Relaxed structures: amorphous Co83P10B7

A learned potential made each cell by melting and quenching, and DFT then relaxed it at 0 K.

A cell of the glass, with its volume free (7 B, 83 Co and 10 P atoms), relaxed in r2SCAN:
100
Lattice="10.1856 0 0 0 10.1856 0 0 0 10.1856" pbc="T T T"
Co 8.211 5.706 0.231
Co 1.348 0.146 0.343
Co 4.117 7.179 0.25
P 2.103 8.166 0.347
Co 8.826 9.941 0.442
Co 6.229 9.995 0.439
Co 3.187 2.053 0.463
Co 5.843 2.41 0.619
Co 5.89 5.091 0.562
Co 9.456 1.984 0.722
B 4.528 0.694 0.981
Co 7.834 3.543 1.034
Co 2.034 4.635 1.017
Co 0.49 6.473 0.994
P 8.766 7.66 0.982
Co 4.159 3.879 1.424
Co 6.412 7.619 1.43
Co 4.326 9.099 1.935
Co 7.435 1.195 1.967
Co 9.661 4.58 2.198
Co 0.785 8.658 2.162
Co 1.208 2.73 2.272
Co 2.737 7.022 2.272
Co 2.533 0.59 2.356
Co 7.321 5.613 2.436
Co 4.838 5.971 2.434
Co 10.043 0.588 2.534
Co 8.215 9.055 2.561
Co 4.645 1.735 2.699
Co 6.285 3.53 2.87
Co 9.473 6.767 3.109
Co 8.711 2.686 3.228
Co 1.465 5.255 3.246
B 2.871 8.8 3.362
Co 6.142 9.707 3.408
Co 3.577 4.011 3.58
B 6.525 1.624 3.804
Co 4.674 7.798 3.84
Co 7.029 7.457 3.969
Co 1.482 7.503 4.206
Co 1.493 9.936 4.259
Co 8.267 0.586 4.36
Co 2.492 2.14 4.436
Co 8.27 4.882 4.361
Co 9.629 8.743 4.444
Co 4.028 0.211 4.453
Co 0.313 3.61 4.451
Co 5.761 5.227 4.513
P 0.126 1.463 4.644
Co 3.255 6.052 4.763
Co 5.058 2.649 4.95
Co 7.406 2.902 5.274
Co 0.291 5.78 5.307
P 8.642 6.882 5.352
B 4.168 4.323 5.623
Co 6.245 0.681 5.651
Co 3.167 8.492 5.655
Co 5.58 8.732 5.784
Co 2.131 4.236 5.858
B 1.172 8.679 5.945
Co 7.852 9.02 5.976
Co 2.348 0.558 6.245
P 4.844 6.67 6.153
Co 10.155 0.04 6.312
Co 6.925 6.787 6.631
Co 0.959 2.334 6.714
Co 1.893 6.818 6.724
Co 5.956 4.42 6.788
Co 3.639 2.634 6.938
Co 8.567 4.882 6.877
Co 8.279 1.239 6.973
Co 9.837 7.807 6.981
Co 4.299 0.054 7.158
B 7.799 3.146 7.258
P 0.547 4.813 7.323
Co 6.031 2.153 7.355
Co 3.692 5.312 7.403
Co 3.961 7.852 7.912
Co 1.793 9.028 7.975
P 8.743 9.424 8.045
Co 6.529 9.825 8.001
Co 9.527 3.027 8.32
B 7.702 5.903 8.362
Co 2.479 1.2 8.472
Co 2.049 3.796 8.562
Co 10.164 0.767 8.677
Co 5.695 6.109 8.672
Co 9.745 6.169 8.725
Co 4.788 3.594 8.914
Co 7.168 4.006 8.938
Co 4.898 1.255 9.063
Co 1.946 6.474 9.064
Co 7.735 7.79 9.108
Co 7.6 1.554 9.332
P 5.637 8.284 9.381
Co 0.066 8.378 9.508
P 3.636 5.22 9.698
Co 3.666 9.6 9.753
P 1.141 2.365 9.923
Co 10.129 4.29 10.137

A cell of the glass, with its volume free (7 B, 83 Co and 10 P atoms), relaxed in r2SCAN:
100
Lattice="10.1566 0 0 0 10.1566 0 0 0 10.1566" pbc="T T T"
Co 6.273 9.844 0.035
B 6.08 1.637 0.305
Co 2.201 9.94 0.345
B 9.748 2.726 0.358
Co 2.476 2.485 0.495
Co 4.809 3.233 0.532
Co 5.275 5.587 0.481
P 7.805 8.423 0.525
Co 10.002 9.171 0.492
Co 8.197 1.396 0.678
Co 7.833 6.075 0.698
Co 0.058 6.626 0.827
Co 3.276 6.813 0.786
B 1.507 8.086 1.102
B 6.66 4.486 1.518
Co 4.587 0.518 1.559
Co 0.766 4.106 1.629
Co 5.634 7.844 1.553
Co 8.509 3.75 1.834
Co 3.181 4.575 1.756
Co 0.343 1.728 1.894
Co 6.408 2.464 2.086
P 2.411 0.965 2.175
Co 3.143 8.701 2.154
Co 6.884 10.045 2.346
Co 8.747 8.169 2.444
P 9.07 0.277 2.525
Co 1.744 6.414 2.574
Co 0.937 9.504 2.728
Co 4.063 2.546 2.758
Co 7.081 6.161 2.801
Co 5.297 4.658 2.977
Co 9.535 5.675 2.969
Co 4.053 6.663 3.133
B 1.318 4.627 3.534
Co 1.901 2.674 3.574
Co 4.852 8.917 3.617
P 0.302 7.666 3.736
P 6.936 8.249 3.679
Co 7.952 1.895 3.783
Co 9.82 3.329 3.763
Co 5.53 0.91 4.068
Co 3.073 0.437 4.162
Co 3.185 4.722 4.236
P 5.908 3.029 4.293
Co 7.605 4.405 4.33
Co 2.377 8.181 4.423
Co 8.215 9.831 4.549
Co 0.267 1.067 4.561
Co 5.797 6.686 4.7
Co 8.569 7.159 4.782
Co 1.156 6.065 5.011
Co 3.878 2.612 5.246
P 9.418 5.037 5.399
B 2.001 1.753 5.478
Co 10.153 8.963 5.626
Co 6.237 9.213 5.637
P 4.048 8.742 5.715
Co 1.316 3.637 5.796
Co 5.425 4.612 5.779
Co 3.577 6.482 5.841
Co 8.961 2.681 5.902
Co 6.666 1.668 6.02
Co 2.083 10.059 6.268
Co 7.416 5.85 6.359
Co 4.535 0.665 6.593
Co 8.534 0.473 6.737
P 3.443 4.335 6.677
Co 1.846 7.728 6.784
Co 9.849 6.838 7
Co 5.573 7.213 7.044
Co 7.982 8.27 7.047
Co 0.471 1.57 7.098
Co 7.285 3.649 7.264
Co 2.779 2.216 7.394
Co 9.665 4.4 7.453
Co 1.795 5.48 7.542
Co 5.07 2.868 7.644
Co 3.627 8.887 7.88
Co 0.275 9.305 7.94
Co 6.001 9.494 7.913
Co 5.632 5.138 8.267
P 2.178 0.413 8.434
Co 6.69 1.508 8.525
Co 7.887 5.689 8.537
Co 8.865 2.418 8.581
Co 3.74 6.58 8.632
Co 1.093 3.282 8.781
B 0.182 5.973 8.816
Co 8.382 9.951 8.947
Co 3.471 4.075 8.992
Co 9.058 7.587 9.097
Co 4.276 1.028 9.232
Co 1.525 7.631 9.204
Co 6.28 7.421 9.285
Co 0.335 1.057 9.568
Co 7.061 3.638 9.839
Co 9.423 4.54 9.881
Co 1.771 5.259 10.026
Co 4.234 8.717 10.035

A cell of the glass, with its volume free (7 B, 83 Co and 10 P atoms), relaxed in r2SCAN:
100
Lattice="10.1843 0 0 0 10.1843 0 0 0 10.1843" pbc="T T T"
Co 5.663 1.087 0.027
Co 4.914 5.568 0.222
Co 9.792 9.199 0.302
Co 8.886 7.028 0.409
Co 0.702 1.382 0.482
Co 1.17 7.372 0.565
Co 3.574 7.771 0.583
Co 1.611 3.607 0.747
P 3.562 0.069 0.923
Co 6.476 3.294 1.106
Co 9.441 3.425 1.07
P 2.777 5.64 1.254
Co 6.638 6.904 1.297
Co 5.455 9.176 1.382
Co 3.961 3.69 1.502
P 7.092 0.674 1.653
Co 1.362 9.916 1.971
Co 9.26 0.482 2.073
Co 0.258 5.75 2.112
Co 8.054 5.033 2.227
Co 2.816 1.831 2.277
Co 7.725 8.797 2.26
Co 5.355 1.637 2.532
B 8.471 6.967 2.488
Co 5.663 5.035 2.606
Co 10.085 8.173 2.571
Co 2.237 7.293 2.698
Co 0.559 2.081 2.848
Co 7.974 2.528 2.764
Co 4.667 7.271 2.926
Co 3.577 9.513 2.908
Co 2.071 4.334 3.022
Co 9.843 3.974 3.627
B 1.624 9.028 3.713
Co 4.249 3.429 3.78
Co 6.821 6.784 3.805
Co 5.772 9.115 3.878
Co 7.504 0.467 4.028
Co 9.213 6.181 4.201
Co 2.047 0.792 4.26
Co 9.993 10.132 4.286
Co 4.339 1.072 4.437
Co 7.529 4.382 4.379
Co 3.26 6 4.398
Co 8.472 8.398 4.513
Co 6.398 2.47 4.72
Co 0.856 7.552 4.76
Co 9.011 2.134 4.95
Co 5.408 5.064 5.019
Co 3.147 8.606 5.021
Co 2.384 2.943 5.101
Co 1.195 5.098 5.125
B 1.4 9.474 5.511
Co 5.155 7.405 5.556
B 6.841 8.678 5.611
Co 5.854 0.373 6.066
Co 4.611 2.97 6.136
Co 9.06 4.543 6.065
Co 7.465 6.632 6.191
Co 8.269 0.046 6.258
P 0.538 3.172 6.366
P 9.82 6.619 6.42
Co 3.21 0.91 6.477
Co 0.633 0.997 6.452
Co 3.42 5.122 6.584
Co 10.022 8.801 6.585
Co 2.088 6.953 6.671
Co 6.844 4.177 6.78
P 4.328 9.132 6.772
B 6.567 2.109 6.853
B 5.585 5.968 6.876
Co 8.643 2.265 7.285
Co 2.19 9.158 7.409
Co 0.99 4.988 7.567
Co 6.312 8.571 7.579
Co 2.721 3.157 7.728
Co 4.827 1.681 8.034
Co 4.216 7.163 8.038
Co 7.076 0.583 8.232
Co 4.9 4.561 8.182
Co 8.808 5.798 8.211
P 1.813 0.968 8.347
Co 8.49 8.243 8.318
Co 9.634 0.233 8.497
Co 0.507 7.386 8.507
Co 6.579 6.341 8.584
Co 0.509 2.703 8.712
Co 6.751 2.932 8.837
P 8.803 3.718 8.954
B 2.464 7.81 8.982
Co 4.301 9.567 9.002
Co 2.553 5.775 9.199
P 5.617 7.866 9.747
P 4.751 3.149 9.775
Co 1.931 9.564 9.816
Co 3.089 1.763 9.915
Co 0.223 5.207 9.884
Co 8.363 1.576 10.104
Co 7.409 9.324 10.057
Co 7.532 4.965 10.16

A cell of the glass, with its volume free (7 B, 83 Co and 10 P atoms), relaxed in r2SCAN:
100
Lattice="10.1769 0 0 0 10.1769 0 0 0 10.1769" pbc="T T T"
P 7.479 5.703 0.072
Co 0.333 6.844 0.199
P 8.488 8.753 0.232
Co 2.819 6.445 0.417
P 0.551 0.841 0.455
Co 4.369 8.445 0.521
B 10.123 3.914 0.689
Co 6.585 1.809 0.766
Co 6.722 7.575 0.913
Co 6.202 4.214 1.033
Co 3.629 4.414 1.017
Co 2.566 0.161 1.263
Co 9.114 2.297 1.295
Co 1.554 2.711 1.327
Co 4.083 2.202 1.395
Co 0.193 9.035 1.379
Co 8.798 4.97 1.631
Co 7.967 10.146 1.876
Co 5.26 0.066 2.004
Co 1.289 5.215 2.003
Co 2.139 7.914 1.991
B 0.344 6.933 2.232
Co 4.929 6.285 2.253
Co 8.661 7.56 2.352
B 5.752 2.071 2.591
B 2.582 1.589 2.685
Co 0.576 0.813 2.824
Co 7.424 3.211 2.812
P 4.232 8.306 2.781
Co 5.025 3.892 2.935
Co 0.064 3.42 3.174
Co 6.661 8.488 3.178
Co 6.98 5.585 3.344
P 8.723 1.571 3.4
Co 2.684 3.745 3.375
Co 2.533 9.659 3.656
Co 4.261 1.5 3.801
Co 9.636 5.639 3.811
Co 2.894 6.598 3.83
Co 6.706 0.853 3.883
Co 0.556 8.109 3.896
B 1.458 5.239 4.098
Co 8.881 9.57 4.102
Co 1.93 1.788 4.538
Co 4.849 9.519 4.485
Co 4.661 5.124 4.708
Co 8.195 7.275 4.662
Co 5.49 7.21 4.793
Co 6.118 3.009 4.909
Co 8.43 3.799 4.936
Co 9.918 1.779 5.182
Co 0.831 3.921 5.439
Co 0.852 9.893 5.366
Co 3.71 2.952 5.48
Co 7.073 9.293 5.52
Co 0.776 6.604 5.648
Co 2.89 8.084 5.723
P 6.681 5.266 5.783
Co 3.226 0.354 5.906
Co 2.789 5.474 5.985
Co 5.508 1.067 6.1
Co 7.883 1.282 6.079
Co 9.334 8.402 6.428
Co 8.804 5.561 6.518
P 5.17 8.764 6.541
Co 7.013 7.303 6.783
Co 1.566 1.912 6.888
Co 4.942 4.255 6.971
Co 9.416 3.185 7.141
Co 7.016 3.215 7.165
Co 4.561 6.674 7.204
P 2.77 3.623 7.332
P 1.651 9.4 7.335
Co 9.894 0.633 7.465
Co 0.974 4.88 7.592
Co 3.998 1.661 7.75
Co 7.709 9.595 7.821
P 10.078 6.765 7.943
Co 2.053 7.201 7.916
B 8.329 1.718 8.073
Co 3.74 9.185 8.12
Co 6.768 5.349 8.19
Co 6.343 1.348 8.469
Co 3.41 5.167 8.664
Co 5.858 8.006 8.744
Co 8.215 7.284 8.887
Co 10.175 8.883 8.867
Co 1.96 0.634 8.97
B 3.808 7.322 9.03
Co 0.182 2.569 9.212
Co 9.304 4.99 9.174
Co 5.191 3.37 9.272
Co 2.838 2.801 9.467
Co 7.829 3.192 9.474
Co 8.664 0.699 9.732
Co 4.372 0.69 9.836
Co 1.468 4.675 9.876
Co 2.088 8.592 9.903
Co 5.182 6.023 9.965
Co 6.418 9.772 10.099
